Relaxed structures: MgCd3O4

In MgCd3O4, a fraction x of the Cd atoms was replaced by Cu. Every composition used one cell of 8 atoms with 3 of these sites, and the atoms and the lattice relaxed.

MgCd3O4 (Cmmm), relaxed in r2SCAN (our DFT code):
{"group": "Cmmm", "cell": {"a": 6.524, "b": 9.218, "c": 3.245}, "sites": [["Cd", "2b", 0, 0.5, 0], ["Cd", "4f", 0.25, 0.25, 0.5], ["Mg", "2a", 0, 0, 0], ["O", "4h", 0.2317, 0, 0.5], ["O", "4i", 0, 0.237, 0]]}

MgCd3O4 (Cmmm), relaxed in SOGGA (VASP):
{"group": "Cmmm", "cell": {"a": 6.513, "b": 9.201, "c": 3.239}, "sites": [["Cd", "2b", 0, 0.5, 0], ["Cd", "4f", 0.25, 0.25, 0.5], ["Mg", "2a", 0, 0, 0], ["O", "4h", 0.2308, 0, 0.5], ["O", "4i", 0, 0.2368, 0]]}

MgCd2CuO4 (Cmmm), spin-polarized, relaxed in PBEsol (our DFT code):
{"group": "Cmmm", "cell": {"a": 6.11, "b": 10.055, "c": 3.053}, "sites": [["Cd", "4f", 0.25, 0.25, 0.5], ["Cu", "2b", 0, 0.5, 0], ["Mg", "2a", 0, 0, 0], ["O", "4h", 0.2193, 0.5, 0.5], ["O", "4i", 0, 0.1977, 0]]}

MgCd2CuO4 (Cmmm), spin-polarized, relaxed in SOGGA (VASP):
{"group": "Cmmm", "cell": {"a": 6.12, "b": 10.02, "c": 3.058}, "sites": [["Cd", "4f", 0.25, 0.25, 0.5], ["Cu", "2b", 0, 0.5, 0], ["Mg", "2a", 0, 0, 0], ["O", "4h", 0.2192, 0.5, 0.5], ["O", "4i", 0, 0.1975, 0]]}

MgCdCu2O4 (Cmmm), unstable to distortion according to a learned potential, relaxed in PBEsol (our DFT code) (doubtful: the cell's symmetry or starting geometry may have kept it from a lower structure):
{"group": "Cmmm", "cell": {"a": 6.172, "b": 8.617, "c": 3.048}, "sites": [["Cd", "2b", 0, 0.5, 0], ["Cu", "4f", 0.25, 0.25, 0.5], ["Mg", "2a", 0, 0, 0], ["O", "4h", 0.2274, 0, 0.5], ["O", "4i", 0, 0.2389, 0]]}

MgCdCu2O4 (Cmmm), unstable to distortion according to a learned potential, relaxed in SOGGA (VASP) (doubtful: the cell's symmetry or starting geometry may have kept it from a lower structure):
{"group": "Cmmm", "cell": {"a": 6.168, "b": 8.61, "c": 3.042}, "sites": [["Cd", "2b", 0, 0.5, 0], ["Cu", "4f", 0.25, 0.25, 0.5], ["Mg", "2a", 0, 0, 0], ["O", "4h", 0.2263, 0, 0.5], ["O", "4i", 0, 0.2383, 0]]}

MgCu3O4 (Cmmm), spin-polarized, unstable to distortion according to a learned potential, relaxed in PBEsol (our DFT code) (doubtful):
{"group": "Cmmm", "cell": {"a": 5.654, "b": 9.424, "c": 2.852}, "sites": [["Cu", "2b", 0, 0.5, 0], ["Cu", "4f", 0.25, 0.25, 0.5], ["Mg", "2a", 0, 0, 0], ["O", "4h", 0.2368, 0.5, 0.5], ["O", "4i", 0, 0.2226, 0]]}

MgCu3O4 (Cmmm), spin-polarized, unstable to distortion according to a learned potential, relaxed in SOGGA (VASP) (doubtful):
{"group": "Cmmm", "cell": {"a": 5.674, "b": 9.229, "c": 2.863}, "sites": [["Cu", "2b", 0, 0.5, 0], ["Cu", "4f", 0.25, 0.25, 0.5], ["Mg", "2a", 0, 0, 0], ["O", "4h", 0.2375, 0.5, 0.5], ["O", "4i", 0, 0.225, 0]]}
